Relaxed structures: C2/m Nb6C5(021) on I41/amd YSi2(001)

2 cells of Nb6C5(021) on 5 of YSi2(001), with [100] along [1-10]; the film is strained by +4.6% and −2.6% in the plane and −0.2% along its normal. The learned potential PET-MAD placed the film on the substrate, for up to three pairs of terminations. DFT then relaxed up to 6 Å on each side of the interface, with the rest of the substrate held and the rest of the film rigid, and the same atoms of each slab alone.

The interface (40 C, 48 Nb, 40 Si and 20 Y atoms), relaxed in r2SCAN+rVV10:
148
Lattice="3.9527 3.9527 0 -11.8582 7.9054 0 0 0 40.96" pbc="T T F"
Si -1.973 3.947 6.791
Si 1.979 3.947 6.791
Si -9.879 7.899 6.791
Si -5.926 7.899 6.791
Si -1.973 7.899 6.791
Y 0.004 1.973 7.887
Y -7.901 5.926 7.887
Y -3.948 5.926 7.887
Y 0.005 5.926 7.887
Y -7.901 9.879 7.887
Si -1.973 3.949 9.079
Si 1.98 3.949 9.079
Si -9.879 7.902 9.079
Si -5.926 7.902 9.079
Si -1.973 7.902 9.079
Si -1.973 1.973 10.328
Si -5.926 5.926 10.328
Si -1.973 5.926 10.328
Si -9.878 9.879 10.328
Si -5.926 9.879 10.328
Y -3.953 3.952 11.519
Y 0 3.951 11.519
Y 3.953 3.951 11.519
Y -7.906 7.904 11.519
Y -3.953 7.904 11.519
Si -1.976 1.976 12.637
Si 1.976 1.976 12.637
Si -5.929 5.929 12.637
Si -1.976 5.929 12.637
Si -5.929 9.882 12.637
Si 0 1.976 13.889
Si -7.905 5.929 13.889
Si -3.953 5.929 13.889
Si 0 5.929 13.889
Si -7.905 9.882 13.889
Y 1.968 4.026 15.025
Y -1.959 7.848 15.028
Y -9.897 7.908 14.985
Y -5.909 7.863 14.997
Y -1.942 3.968 15.072
Si 0.071 2.068 16.223
Si -7.865 5.733 16.192
Si -7.977 9.927 16.159
Si 0.018 6.093 16.436
Si -3.927 5.593 16.466
Si -7.889 7.847 17.251
Si -11.775 7.96 17.38
Si 0.061 4.025 17.556
Si -3.981 7.686 17.56
Y -5.928 9.9 18.117
Si -3.893 3.79 18.305
Y -6.091 5.786 18.504
Y -9.74 9.941 18.513
Y -1.713 1.865 18.588
Y -1.971 5.824 18.906
Si -7.703 7.956 19.63
Si -11.459 7.896 19.791
Si -5.117 8.056 20.04
Si 0.143 3.972 20.199
Si -4.584 4.922 20.817
Nb -3.235 2.565 21.209
Nb -9.176 6.48 21.207
C -1.285 7.096 21.301
C -7.198 11.039 21.478
Nb 2.543 3.749 21.747
Nb -3.26 7.712 21.814
C 0.368 4.58 22.03
C -5.568 8.481 21.959
Nb -1.825 5.142 22.2
Nb -7.811 9.075 22.183
C -3.997 5.833 22.512
C -9.905 9.811 22.488
Nb -0.188 2.667 22.879
Nb -6.141 6.612 22.871
C -2.382 3.259 23.098
C -8.354 7.198 23.088
Nb -4.527 3.986 23.442
Nb -10.482 8.009 23.372
C -0.833 0.622 23.665
C -6.748 4.574 23.712
Nb 1.072 5.262 23.94
Nb -4.872 9.194 23.929
Nb 2.402 2.644 24.643
Nb -3.538 6.587 24.632
C 0.321 3.303 24.839
C -5.611 7.251 24.838
Nb -1.849 3.872 25.189
Nb -7.79 7.828 25.175
C -4.013 4.628 25.444
C -9.952 8.581 25.432
Nb -0.259 1.274 25.62
Nb -6.196 5.235 25.63
C -2.434 2.025 26.022
C -8.366 5.977 26.007
Nb -0.671 6.713 26.396
Nb -6.596 10.667 26.393
C 3.104 3.365 26.598
C -2.825 7.318 26.598
Nb 0.946 4.118 26.829
Nb -4.983 8.071 26.829
C -1.259 4.687 27.171
C -7.188 8.639 27.171
Nb -3.327 5.356 27.402
Nb -9.256 9.308 27.402
Nb -1.992 2.762 28.1
Nb -7.921 6.715 28.1
C -4.06 3.431 28.33
C -9.989 7.384 28.33
Nb 3.615 3.998 28.672
Nb -2.314 7.951 28.672
C 1.461 4.75 28.902
C -4.468 8.703 28.902
Nb -0.713 5.361 29.112
Nb -6.642 9.314 29.112
C -2.888 6.092 29.482
C -8.817 10.044 29.482
Nb 0.878 2.881 29.867
Nb -5.051 6.834 29.867
C -1.293 3.494 30.069
C -7.222 7.446 30.069
Nb -3.444 4.224 30.331
Nb -9.373 8.177 30.331
C 0.281 0.855 30.66
C -5.648 4.808 30.66
Nb -1.81 1.54 30.834
Nb -7.739 5.493 30.834
Nb -2.418 6.812 31.513
Nb -8.347 10.765 31.513
C 1.418 3.55 31.814
C -4.511 7.503 31.814
Nb -0.778 4.082 32.139
Nb -6.707 8.035 32.139
C -2.894 4.898 32.455
C -8.823 8.851 32.455
Nb 0.76 1.478 32.596
Nb -5.17 5.431 32.596
C -1.37 2.261 33.002
C -7.299 6.214 33.002
Nb -3.497 2.978 33.132
Nb -9.426 6.93 33.132
Nb 1.959 4.378 33.642
C -1.712 7.544 33.609
Nb -3.971 8.331 33.642
C -7.641 11.497 33.609
C -0.065 5.068 34.045
C -5.994 9.021 34.045
Nb -2.006 5.66 34.239
Nb -7.935 9.613 34.239

The strained slab of C2/m Nb6C5(021) alone (40 C and 48 Nb atoms), relaxed in r2SCAN+rVV10:
88
Lattice="3.9527 3.9527 0 -11.8582 7.9054 0 0 0 26.88" pbc="T T F"
Nb -3.264 2.441 6.97
Nb -9.193 6.394 6.97
C -1.278 6.964 7.077
C -7.207 10.917 7.076
Nb 2.648 3.674 7.545
Nb -3.281 7.627 7.545
C 0.393 4.475 7.564
C -5.536 8.427 7.564
Nb -1.789 5.06 7.953
Nb -7.718 9.012 7.953
C -3.925 5.817 8.199
C -9.854 9.77 8.199
Nb -0.157 2.646 8.573
Nb -6.086 6.599 8.573
C -2.394 3.173 8.78
C -8.324 7.126 8.78
Nb -4.535 3.981 9.03
Nb -10.465 7.933 9.03
C -0.8 0.566 9.375
C -6.729 4.519 9.375
Nb 1.071 5.198 9.647
Nb -4.858 9.151 9.647
Nb 2.431 2.585 10.35
Nb -3.498 6.538 10.35
C 0.352 3.24 10.534
C -5.577 7.193 10.534
Nb -1.843 3.817 10.868
Nb -7.772 7.77 10.868
C -3.993 4.569 11.114
C -9.922 8.522 11.114
Nb -0.223 1.221 11.305
Nb -6.152 5.174 11.305
C -2.414 1.971 11.698
C -8.343 5.923 11.698
Nb -0.639 6.666 12.081
Nb -6.568 10.619 12.081
C 3.131 3.312 12.286
C -2.798 7.265 12.286
Nb 0.973 4.065 12.517
Nb -4.956 8.018 12.517
C -1.233 4.634 12.859
C -7.162 8.587 12.859
Nb -3.301 5.303 13.09
Nb -9.23 9.256 13.09
Nb -1.966 2.71 13.789
Nb -7.895 6.662 13.789
C -4.033 3.378 14.018
C -9.962 7.331 14.018
Nb 3.642 3.945 14.361
Nb -2.287 7.898 14.361
C 1.488 4.697 14.59
C -4.441 8.65 14.59
Nb -0.686 5.309 14.8
Nb -6.615 9.261 14.8
C -2.861 6.039 15.171
C -8.79 9.992 15.171
Nb 0.905 2.829 15.555
Nb -5.024 6.782 15.555
C -1.266 3.441 15.757
C -7.195 7.394 15.757
Nb -3.418 4.171 16.02
Nb -9.347 8.124 16.02
C 0.308 0.802 16.349
C -5.621 4.755 16.349
Nb -1.783 1.487 16.523
Nb -7.712 5.44 16.523
Nb -2.391 6.76 17.201
Nb -8.32 10.712 17.201
C 1.445 3.498 17.502
C -4.484 7.45 17.502
Nb -0.751 4.029 17.827
Nb -6.68 7.982 17.827
C -2.867 4.845 18.143
C -8.796 8.798 18.143
Nb 0.786 1.426 18.284
Nb -5.143 5.378 18.284
C -1.343 2.209 18.69
C -7.272 6.162 18.69
Nb -3.47 2.925 18.82
Nb -9.4 6.878 18.82
Nb 1.985 4.326 19.33
C -1.685 7.492 19.297
Nb -3.944 8.278 19.33
C -7.614 11.444 19.297
C -0.038 5.015 19.733
C -5.967 8.968 19.733
Nb -1.979 5.607 19.927
Nb -7.908 9.56 19.927

The interface (40 C, 48 Nb, 40 Si and 20 Y atoms), relaxed in r2SCAN+rVV10:
148
Lattice="3.9527 3.9527 0 -11.8582 7.9054 0 0 0 40.96" pbc="T T F"
Si -1.973 3.947 6.746
Si 1.979 3.947 6.746
Si -9.879 7.899 6.746
Si -5.926 7.899 6.746
Si -1.973 7.899 6.746
Y 0.004 1.973 7.842
Y -7.901 5.926 7.842
Y -3.948 5.926 7.842
Y 0.005 5.926 7.842
Y -7.901 9.879 7.842
Si -1.973 3.949 9.034
Si 1.98 3.949 9.034
Si -9.879 7.902 9.034
Si -5.926 7.902 9.034
Si -1.973 7.902 9.034
Si -1.973 1.973 10.283
Si -5.926 5.926 10.283
Si -1.973 5.926 10.283
Si -9.878 9.879 10.283
Si -5.926 9.879 10.283
Y -3.953 3.952 11.474
Y 0 3.951 11.474
Y 3.953 3.951 11.474
Y -7.906 7.904 11.474
Y -3.953 7.904 11.474
Si -1.976 1.976 12.592
Si 1.976 1.976 12.592
Si -5.929 5.929 12.592
Si -1.976 5.929 12.592
Si -5.929 9.882 12.592
Si 0 1.976 13.844
Si -7.905 5.929 13.844
Si -3.953 5.929 13.844
Si 0 5.929 13.844
Si -7.905 9.882 13.844
Y -1.945 3.944 14.938
Y -5.883 3.962 14.959
Y 1.938 3.958 14.995
Y -9.935 7.904 14.964
Y -5.952 7.91 14.991
Si -7.943 5.912 16.144
Si -3.817 5.982 16.143
Si -7.978 9.89 16.16
Si -0.087 2.099 16.291
Si -0.072 5.792 16.29
Si -3.79 3.956 17.223
Si 3.84 3.967 17.419
Si -7.984 7.898 17.424
Si -3.904 7.899 17.49
Si -0.181 3.997 17.899
Y -5.933 5.978 18.193
Y -6.005 9.832 18.361
Y -9.921 9.775 18.451
Y -1.986 1.887 18.924
Si -4.192 3.908 19.441
Y -2.396 6.157 19.449
Si -8.126 11.443 19.902
Si -7.738 5.977 20.489
Si -0.159 4.035 20.579
Si -7.498 8.408 20.586
C -9.296 8.88 20.838
C -3.239 4.52 20.885
Nb 0.62 1.521 21.296
Nb -5.417 5.205 21.255
Nb -0.055 6.602 21.832
Nb -9.907 6.74 21.77
C -2.104 7.295 21.939
C -7.994 11.418 21.987
Nb 1.794 4.078 22.42
Nb -4.196 8.011 22.375
C -6.469 8.702 22.407
C -0.514 4.671 22.532
Nb -2.718 5.333 22.681
Nb -8.611 9.435 22.839
C -4.856 6.08 23.13
C 1.122 2.208 23.223
Nb -7.031 6.878 23.38
Nb -1.093 2.915 23.536
C -3.28 3.474 23.717
C -9.203 7.466 23.686
Nb -5.406 4.212 24.002
Nb -11.324 8.231 23.995
C 2.271 4.818 24.347
C -3.692 8.741 24.254
Nb -5.786 9.437 24.533
Nb 0.184 5.461 24.562
Nb -4.458 6.814 25.191
Nb 1.524 2.886 25.252
C -6.495 7.488 25.433
C -0.563 3.545 25.479
Nb -2.771 4.098 25.803
Nb -8.67 8.052 25.774
C -4.909 4.863 26.036
C -10.826 8.822 26.055
Nb -7.089 5.462 26.198
Nb -1.134 1.528 26.27
C -3.339 2.256 26.619
C -9.268 6.209 26.619
Nb -1.555 6.95 26.996
Nb -7.484 10.903 26.996
C 2.203 3.605 27.204
C -3.726 7.558 27.204
Nb 0.045 4.358 27.436
Nb -5.884 8.311 27.436
C -2.16 4.927 27.777
C -8.089 8.88 27.777
Nb -4.228 5.596 28.009
Nb -10.157 9.549 28.009
Nb -2.893 3.002 28.707
Nb -8.822 6.955 28.707
C -4.96 3.671 28.937
C -10.89 7.624 28.937
Nb 2.724 4.243 29.288
Nb -3.205 8.196 29.288
C 0.564 4.988 29.51
C -5.365 8.941 29.51
Nb -1.614 5.604 29.728
Nb -7.543 9.557 29.728
C 2.142 2.385 30.095
C -3.787 6.338 30.095
Nb 0.006 3.142 30.474
Nb -5.923 7.095 30.474
C -2.192 3.733 30.701
C -8.121 7.686 30.701
Nb -4.385 4.453 30.876
Nb -10.314 8.405 30.876
C -0.629 1.1 31.249
C -6.558 5.053 31.249
Nb 1.233 5.705 31.474
Nb -4.696 9.658 31.474
Nb 2.637 3.033 32.175
Nb -3.292 6.986 32.175
C 0.539 3.818 32.478
C -5.39 7.771 32.478
Nb -1.781 4.343 32.68
Nb -7.71 8.296 32.68
C -3.866 5.05 33.039
C -9.795 9.003 33.039
Nb -0.094 1.783 33.121
Nb -6.023 5.736 33.121
C -2.276 2.521 33.646
Nb -4.5 3.218 33.637
C -8.205 6.473 33.646
Nb -10.429 7.171 33.637
C 3.345 3.913 34.124
C -2.584 7.866 34.124
Nb 1.381 4.569 34.26
Nb -4.548 8.522 34.26

The strained slab of C2/m Nb6C5(021) alone (40 C and 48 Nb atoms), relaxed in r2SCAN+rVV10:
88
Lattice="3.9527 3.9527 0 -11.8582 7.9054 0 0 0 26.88" pbc="T T F"
C -3.619 4.615 6.753
C -9.548 8.568 6.753
Nb 0.496 1.327 7.113
Nb -5.433 5.28 7.113
Nb -4.022 2.758 7.726
Nb -9.952 6.711 7.726
C -2.11 7.409 7.783
C -8.039 11.362 7.783
Nb 1.707 4.046 8.32
C -0.473 4.706 8.283
Nb -4.222 7.999 8.32
C -6.402 8.659 8.283
Nb -2.693 5.36 8.446
Nb -8.622 9.313 8.446
C 1.073 2.133 8.982
C -4.857 6.086 8.982
Nb -1.088 2.954 9.352
Nb -7.017 6.907 9.352
C -3.266 3.513 9.542
C -9.195 7.465 9.542
Nb -5.416 4.25 9.87
Nb -11.345 8.203 9.87
C 2.244 4.808 10.166
C -3.685 8.761 10.166
Nb 0.161 5.496 10.436
Nb -5.768 9.448 10.436
Nb 1.503 2.872 11.08
Nb -4.426 6.825 11.08
C -0.559 3.555 11.312
C -6.488 7.507 11.312
Nb -2.746 4.111 11.637
Nb -8.675 8.064 11.637
C -4.889 4.874 11.904
C -10.818 8.827 11.904
Nb -1.133 1.524 12.106
Nb -7.062 5.476 12.106
C -3.318 2.26 12.475
C -9.248 6.212 12.475
Nb -1.535 6.953 12.853
Nb -7.464 10.906 12.853
C 2.224 3.608 13.061
C -3.706 7.561 13.061
Nb 0.066 4.362 13.292
Nb -5.863 8.314 13.292
C -2.14 4.93 13.634
C -8.069 8.883 13.634
Nb -4.208 5.599 13.865
Nb -10.137 9.552 13.865
Nb -2.873 3.006 14.563
Nb -8.802 6.959 14.563
C -4.94 3.675 14.793
C -10.869 7.627 14.793
Nb 2.744 4.246 15.144
Nb -3.185 8.199 15.144
C 0.584 4.992 15.366
C -5.345 8.944 15.366
Nb -1.593 5.607 15.585
Nb -7.522 9.56 15.585
C 2.163 2.389 15.951
C -3.766 6.341 15.951
Nb 0.026 3.145 16.331
Nb -5.903 7.098 16.331
C -2.172 3.736 16.557
C -8.101 7.689 16.557
Nb -4.364 4.456 16.732
Nb -10.293 8.409 16.732
C -0.609 1.103 17.105
C -6.538 5.056 17.105
Nb 1.253 5.708 17.33
Nb -4.676 9.661 17.33
Nb 2.657 3.037 18.031
Nb -3.272 6.99 18.031
C 0.559 3.822 18.334
C -5.37 7.774 18.334
Nb -1.761 4.347 18.537
Nb -7.69 8.299 18.537
C -3.846 5.054 18.895
C -9.775 9.006 18.895
Nb -0.073 1.786 18.977
Nb -6.003 5.739 18.977
C -2.255 2.524 19.502
Nb -4.479 3.221 19.493
C -8.184 6.477 19.502
Nb -10.409 7.174 19.493
C 3.366 3.917 19.981
C -2.564 7.869 19.981
Nb 1.401 4.572 20.117
Nb -4.528 8.525 20.117

The interface (40 C, 48 Nb, 40 Si and 20 Y atoms), relaxed in r2SCAN+rVV10:
148
Lattice="3.9527 3.9527 0 -11.8582 7.9054 0 0 0 40.96" pbc="T T F"
Si -1.973 3.947 6.6
Si 1.979 3.947 6.6
Si -9.879 7.899 6.6
Si -5.926 7.899 6.6
Si -1.973 7.899 6.6
Y 0.004 1.973 7.696
Y -7.901 5.926 7.696
Y -3.948 5.926 7.696
Y 0.005 5.926 7.696
Y -7.901 9.879 7.696
Si -1.973 3.949 8.888
Si 1.98 3.949 8.888
Si -9.879 7.902 8.888
Si -5.926 7.902 8.888
Si -1.973 7.902 8.888
Si -1.973 1.973 10.137
Si -5.926 5.926 10.137
Si -1.973 5.926 10.137
Si -9.878 9.879 10.137
Si -5.926 9.879 10.137
Y -3.953 3.952 11.329
Y 0 3.951 11.329
Y 3.953 3.951 11.329
Y -7.906 7.904 11.329
Y -3.953 7.904 11.329
Si -1.976 1.976 12.446
Si 1.976 1.976 12.446
Si -5.929 5.929 12.446
Si -1.976 5.929 12.446
Si -5.929 9.882 12.446
Si 0 1.976 13.698
Si -7.905 5.929 13.698
Si -3.953 5.929 13.698
Si 0 5.929 13.698
Si -7.905 9.882 13.698
Y -2.004 3.946 14.774
Y 1.964 3.922 14.771
Y -5.925 4.003 14.798
Y -9.858 7.876 14.782
Y -5.862 7.944 14.824
Si -0.088 5.956 15.95
Si 0.019 1.748 15.98
Si -3.89 5.989 16.021
Si -7.827 6.147 16.098
Si -7.838 9.156 16.618
Si -0.045 3.878 17.035
Si -3.909 3.976 17.184
Si -3.844 8.012 17.233
Si -7.95 11.553 17.242
Y -2.013 1.944 17.899
Y 1.736 1.817 18.273
Y -1.881 5.97 18.291
Y -5.668 5.913 18.371
Y -5.675 9.978 18.496
Si -7.684 8.067 18.879
Si 0.139 3.955 19.399
Si -3.639 3.934 19.58
Si 2.771 4.021 19.789
Si -3.787 7.906 19.797
Si -8.981 8.771 20.752
Nb -1.402 2.441 20.972
Nb -7.373 6.35 21.004
C -9.413 6.951 21.127
C -3.423 3.098 21.246
Nb -1.64 7.633 21.411
C 2.159 4.445 21.716
Nb -11.374 7.706 21.655
C -3.784 8.348 21.76
Nb -0.07 5.152 22.096
Nb -5.938 9.063 22.136
C -2.181 5.813 22.262
C -8.121 9.708 22.259
Nb 1.622 2.578 22.56
Nb -4.258 6.488 22.584
C -0.662 3.146 22.858
C -6.545 7.055 22.864
Nb -2.755 3.862 23.172
Nb -8.661 7.745 23.226
Nb -1.348 1.216 23.794
Nb -7.244 5.143 23.801
C 0.517 5.819 24.046
C -5.401 9.727 24.059
Nb -1.636 6.396 24.422
Nb -7.61 10.334 24.394
C 2.098 3.178 24.59
C -3.822 7.122 24.592
Nb -0.064 3.787 24.796
Nb -5.993 7.726 24.825
C -2.223 4.54 25.213
C -8.165 8.469 25.224
Nb -4.434 5.257 25.579
Nb -10.362 9.206 25.579
C -0.661 1.919 25.783
C -6.587 5.863 25.796
Nb -2.806 2.684 26.004
Nb -8.745 6.606 26.022
C -1.065 7.183 26.362
C -6.994 11.136 26.362
Nb 2.796 3.9 26.593
Nb -3.133 7.852 26.593
Nb -1.798 5.259 27.291
Nb -7.727 9.212 27.291
C -3.865 5.928 27.521
C -9.794 9.88 27.521
Nb -0.143 2.542 27.863
Nb -6.072 6.495 27.863
C -2.297 3.294 28.093
C -8.226 7.247 28.093
Nb -4.471 3.905 28.303
Nb -10.4 7.858 28.303
C -0.711 0.692 28.681
C -6.641 4.645 28.681
Nb 1.077 5.38 29.052
Nb -4.852 9.333 29.052
C -1.112 5.982 29.244
C -7.042 9.935 29.244
Nb 2.677 2.784 29.518
Nb -3.252 6.736 29.518
C 0.482 3.349 29.855
C -5.447 7.301 29.855
Nb -1.589 4.043 30.064
Nb -7.518 7.996 30.064
Nb -0.251 1.416 30.703
Nb -6.18 5.369 30.703
C -2.333 2.114 30.986
C -8.262 6.066 30.986
Nb -0.594 6.626 31.259
Nb -6.523 10.578 31.259
C 3.2 3.402 31.62
C -2.73 7.355 31.62
Nb 1.007 3.977 31.803
Nb -4.922 7.93 31.803
C -1.159 4.771 32.17
C -7.088 8.723 32.17
Nb -3.342 5.492 32.7
Nb -9.271 9.444 32.7
Nb -1.794 2.849 32.831
Nb -7.723 6.801 32.831
C 0.405 2.203 32.861
C -5.524 6.155 32.861
Nb -0.022 0.194 33.442
C -3.907 3.446 33.368
Nb -5.951 4.147 33.442
C -9.836 7.398 33.368
Nb -0.579 5.574 34.033
Nb -6.508 9.527 34.033
C -2.404 6.217 34.391
C -8.333 10.17 34.391

The strained slab of C2/m Nb6C5(021) alone (40 C and 48 Nb atoms), relaxed in r2SCAN+rVV10:
88
Lattice="3.9527 3.9527 0 -11.8582 7.9054 0 0 0 26.88" pbc="T T F"
Nb -1.385 2.328 6.773
Nb -7.314 6.281 6.773
C -3.359 2.958 6.897
C -9.288 6.911 6.897
Nb -5.403 3.718 7.446
C 2.238 4.391 7.387
Nb -11.332 7.671 7.446
C -3.691 8.344 7.388
Nb 0.037 5.109 7.867
Nb -5.892 9.061 7.867
C -2.115 5.805 7.984
C -8.044 9.758 7.984
Nb 1.743 2.564 8.327
Nb -4.186 6.517 8.327
C -0.592 3.089 8.56
C -6.521 7.042 8.56
Nb -2.711 3.881 8.836
Nb -8.64 7.834 8.836
Nb -1.314 1.197 9.551
Nb -7.243 5.15 9.551
C 0.558 5.79 9.779
C -5.371 9.743 9.779
Nb -1.582 6.41 10.132
Nb -7.511 10.363 10.132
C 2.127 3.173 10.327
C -3.802 7.125 10.327
Nb -0.071 3.748 10.523
Nb -6 7.7 10.523
C -2.203 4.512 10.922
C -8.132 8.464 10.922
Nb -4.391 5.245 11.302
Nb -10.32 9.198 11.302
C -0.63 1.909 11.518
C -6.559 5.862 11.518
Nb -2.779 2.668 11.737
Nb -8.708 6.621 11.738
C -1.029 7.183 12.088
C -6.958 11.135 12.088
Nb 2.832 3.899 12.319
Nb -3.097 7.852 12.319
Nb -1.762 5.258 13.017
Nb -7.691 9.211 13.017
C -3.829 5.927 13.247
C -9.758 9.88 13.247
Nb -0.107 2.541 13.589
Nb -6.036 6.494 13.589
C -2.261 3.293 13.819
C -8.19 7.246 13.819
Nb -4.435 3.905 14.029
Nb -10.364 7.857 14.029
C -0.675 0.691 14.407
C -6.604 4.644 14.407
Nb 1.113 5.379 14.778
Nb -4.816 9.332 14.778
C -1.076 5.981 14.97
C -7.005 9.934 14.97
Nb 2.713 2.783 15.244
Nb -3.216 6.736 15.244
C 0.518 3.348 15.581
C -5.411 7.301 15.581
Nb -1.553 4.042 15.79
Nb -7.482 7.995 15.79
Nb -0.215 1.415 16.429
Nb -6.144 5.368 16.429
C -2.297 2.113 16.712
C -8.226 6.066 16.712
Nb -0.558 6.625 16.985
Nb -6.487 10.578 16.985
C 3.236 3.402 17.346
C -2.693 7.354 17.346
Nb 1.043 3.976 17.529
Nb -4.886 7.929 17.529
C -1.123 4.77 17.896
C -7.052 8.723 17.896
Nb -3.306 5.491 18.426
Nb -9.235 9.444 18.426
C 0.441 2.202 18.587
Nb -1.758 2.848 18.557
C -5.488 6.155 18.587
Nb -7.687 6.801 18.557
C -3.871 3.445 19.094
C -9.8 7.398 19.094
Nb 0.014 0.194 19.168
Nb -5.915 4.146 19.168
Nb -0.543 5.573 19.759
Nb -6.472 9.526 19.759
C -2.368 6.216 20.117
C -8.297 10.169 20.117
